Relaxed structures: Sc2AlAs3

In Sc2AlAs3, every Sc atom was replaced by Ti, Mn or Lu. Each began in the structure of Sc2AlAs3, and the atoms and the lattice relaxed within its symmetry.

Mn2AlAs3 (P-6m2), held on the lattice of Sc2AlAs3, spin-polarized, relaxed in PBEsol (GPAW):
{"group": "P-6m2", "cell": {"a": 3.781, "c": 9.558}, "sites": [["Al", "1f", "2/3", "1/3", 0.5], ["As", "1a", 0, 0, 0], ["As", "2h", "1/3", "2/3", 0.3162], ["Mn", "2i", "2/3", "1/3", 0.1577]]}
